Relaxed structures from a DFT study of SiIN(C(CH3)(NCH3))(CH3) adsorbed on Si-terminated NiSi2(111)

They can include metastable forms and reference structures, such as a clean host or a free molecule. Learned potentials proposed many of the starting structures, and made any amorphous part.

A slab (C4H9IN2Ni36Si73), relaxed in rev-vdW-DF2 with the first 54 atoms held:
125
Lattice="11.5344 0 0 -5.7672 9.9891 0 0 0 30" pbc="T T F"
Si 0 2.22 6
Si 3.845 2.22 6
Si 7.69 2.22 6
Si -1.922 5.55 6
Si 1.922 5.55 6
Si 5.767 5.55 6
Si -3.845 8.879 6
Si 0 8.879 6
Si 3.845 8.879 6
Ni 1.922 1.11 6.785
Ni 5.767 1.11 6.785
Ni 9.612 1.11 6.785
Ni 0 4.44 6.785
Ni 3.845 4.44 6.785
Ni 7.69 4.44 6.785
Ni -1.922 7.769 6.785
Ni 1.922 7.769 6.785
Ni 5.767 7.769 6.785
Si 0 0 7.57
Si 3.845 0 7.57
Si 7.69 0 7.57
Si -1.922 3.33 7.57
Si 1.922 3.33 7.57
Si 5.767 3.33 7.57
Si -3.845 6.659 7.57
Si 0 6.659 7.57
Si 3.845 6.659 7.57
Si 1.922 1.11 9.139
Si 5.767 1.11 9.139
Si 9.612 1.11 9.139
Si 0 4.44 9.139
Si 3.845 4.44 9.139
Si 7.69 4.44 9.139
Si -1.922 7.769 9.139
Si 1.922 7.769 9.139
Si 5.767 7.769 9.139
Ni 0 0 9.924
Ni 3.845 0 9.924
Ni 7.69 0 9.924
Ni -1.922 3.33 9.924
Ni 1.922 3.33 9.924
Ni 5.767 3.33 9.924
Ni -3.845 6.659 9.924
Ni 0 6.659 9.924
Ni 3.845 6.659 9.924
Si 0 2.22 10.709
Si 3.845 2.22 10.709
Si 7.69 2.22 10.709
Si -1.922 5.55 10.709
Si 1.922 5.55 10.709
Si 5.767 5.55 10.709
Si -3.845 8.879 10.709
Si 0 8.879 10.709
Si 3.845 8.879 10.709
Si -1.883 3.31 12.278
Si 1.957 3.305 12.278
Si 5.797 3.308 12.269
Si 0.029 6.638 12.271
Si 3.877 6.635 12.269
Si -3.815 6.658 12.283
Si -5.732 9.976 12.274
Si -1.89 9.974 12.273
Si 1.952 9.97 12.266
Ni 3.875 8.857 13.039
Ni 0.045 2.193 13.088
Ni 3.881 2.195 13.072
Ni 7.723 2.201 13.055
Ni -1.895 5.532 13.059
Ni 1.957 5.529 13.052
Ni 5.801 5.521 13.055
Ni -3.809 8.893 13.102
Ni 0.036 8.86 13.054
Si 5.809 1.086 13.847
Si 9.643 1.086 13.827
Si 0.038 4.422 13.848
Si 7.726 4.415 13.85
Si 1.95 7.741 13.835
Si 5.804 7.742 13.817
Si -1.884 7.754 13.847
Si 1.975 1.116 13.94
Si 3.877 4.416 13.855
Si 7.75 2.192 15.436
Si -1.875 5.52 15.442
Si 1.967 5.525 15.442
Si 5.827 5.509 15.43
Si 0.049 8.846 15.424
Si 3.835 8.813 15.387
Si 0.05 2.177 15.48
Si 3.936 2.199 15.457
Si -3.798 8.899 15.487
Ni 9.654 1.051 16.121
Ni 0.056 4.399 16.144
Ni -1.884 7.749 16.144
Ni 5.814 7.726 16.104
Ni 5.843 1.081 16.152
Ni 3.896 4.416 16.159
Ni 7.745 4.402 16.16
Ni 1.944 7.728 16.154
Ni 2.029 1.179 16.317
Si 3.901 6.655 16.849
Si -1.872 3.286 16.896
Si 5.817 3.306 16.91
Si -3.805 6.626 16.901
Si 0.03 6.619 16.888
Si -1.789 9.938 16.945
Si 5.699 9.854 16.888
Si 1.982 9.953 16.889
Si 2.005 3.39 17.041
Si 1.316 0.848 18.413
N 1.821 3.748 18.896
H 3.594 4.833 19.069
H 2.135 5.852 19.16
N 0.326 2.046 19.359
C 2.568 4.88 19.456
C 0.777 3.287 19.594
H 10.541 0.487 19.809
H 9.774 2.086 19.769
C -0.854 1.541 20.076
I -3.385 9.507 20.25
H -1.014 4.069 20.432
H 0.359 5.193 20.506
C 0.071 4.142 20.601
H 2.608 4.81 20.551
H -0.719 1.615 21.165
H 0.267 3.803 21.631

A slab (C4H9IN2Ni36Si73), relaxed in rev-vdW-DF2 with the first 54 atoms held:
125
Lattice="11.5344 0 0 -5.7672 9.9891 0 0 0 30" pbc="T T F"
Si 0 2.22 6
Si 3.845 2.22 6
Si 7.69 2.22 6
Si -1.922 5.55 6
Si 1.922 5.55 6
Si 5.767 5.55 6
Si -3.845 8.879 6
Si 0 8.879 6
Si 3.845 8.879 6
Ni 1.922 1.11 6.785
Ni 5.767 1.11 6.785
Ni 9.612 1.11 6.785
Ni 0 4.44 6.785
Ni 3.845 4.44 6.785
Ni 7.69 4.44 6.785
Ni -1.922 7.769 6.785
Ni 1.922 7.769 6.785
Ni 5.767 7.769 6.785
Si 0 0 7.57
Si 3.845 0 7.57
Si 7.69 0 7.57
Si -1.922 3.33 7.57
Si 1.922 3.33 7.57
Si 5.767 3.33 7.57
Si -3.845 6.659 7.57
Si 0 6.659 7.57
Si 3.845 6.659 7.57
Si 1.922 1.11 9.139
Si 5.767 1.11 9.139
Si 9.612 1.11 9.139
Si 0 4.44 9.139
Si 3.845 4.44 9.139
Si 7.69 4.44 9.139
Si -1.922 7.769 9.139
Si 1.922 7.769 9.139
Si 5.767 7.769 9.139
Ni 0 0 9.924
Ni 3.845 0 9.924
Ni 7.69 0 9.924
Ni -1.922 3.33 9.924
Ni 1.922 3.33 9.924
Ni 5.767 3.33 9.924
Ni -3.845 6.659 9.924
Ni 0 6.659 9.924
Ni 3.845 6.659 9.924
Si 0 2.22 10.709
Si 3.845 2.22 10.709
Si 7.69 2.22 10.709
Si -1.922 5.55 10.709
Si 1.922 5.55 10.709
Si 5.767 5.55 10.709
Si -3.845 8.879 10.709
Si 0 8.879 10.709
Si 3.845 8.879 10.709
Si -1.891 3.314 12.276
Si 1.95 3.336 12.276
Si 5.794 3.317 12.276
Si -3.808 6.644 12.28
Si 0.035 6.634 12.267
Si 3.886 6.647 12.275
Si -5.728 9.975 12.279
Si -1.898 9.968 12.278
Si 1.955 9.955 12.274
Ni 3.863 2.216 13.04
Ni 7.72 2.193 13.049
Ni 0.031 8.835 13.039
Ni 0.038 2.219 13.052
Ni -1.881 5.527 13.061
Ni 5.809 5.527 13.068
Ni 1.966 5.56 13.096
Ni -3.808 8.856 13.068
Ni 3.883 8.859 13.055
Si 1.951 1.092 13.847
Si 5.786 1.073 13.758
Si 9.659 1.093 13.825
Si 7.74 4.415 13.846
Si 0.041 4.429 13.873
Si 3.884 4.427 13.868
Si -1.881 7.74 13.869
Si 5.801 7.749 13.866
Si 1.962 7.783 13.918
Si 3.866 2.206 15.42
Si 7.72 2.162 15.418
Si 0.041 8.828 15.443
Si 0.062 2.208 15.451
Si -1.868 5.517 15.466
Si 5.844 5.536 15.458
Si 1.974 5.572 15.483
Si -3.784 8.85 15.459
Si 3.912 8.858 15.452
Ni 5.754 1.046 15.998
Ni 9.691 1.093 16.104
Ni 7.763 4.375 16.138
Ni 1.967 1.09 16.154
Ni 0.06 4.425 16.171
Ni 3.899 4.445 16.175
Ni -1.878 7.719 16.176
Ni 5.836 7.74 16.173
Ni 1.98 7.811 16.253
Si 1.993 3.313 16.873
Si 5.8 3.258 16.851
Si -3.788 6.588 16.93
Si 0.054 6.645 16.924
Si 3.903 6.657 16.913
Si -5.721 9.966 16.888
Si -1.872 9.957 16.887
Si 7.727 0.193 17.049
Si 9.642 3.266 16.983
Si 6.903 2.099 18.575
H -0.043 2.006 18.818
N -1.765 3.197 18.833
H 0.281 3.688 19.311
C -0.442 2.861 19.386
N 7.603 3.545 19.581
C 8.896 3.817 19.668
H 5.621 4.131 19.938
H 6.79 5.475 19.902
C 6.632 4.436 20.231
H -2.552 5.83 20.328
I 5.426 1.05 20.369
H -0.543 2.543 20.434
C -2.155 4.849 20.643
H -1.065 4.92 20.648
H 6.705 4.375 21.327
H -2.52 4.66 21.663
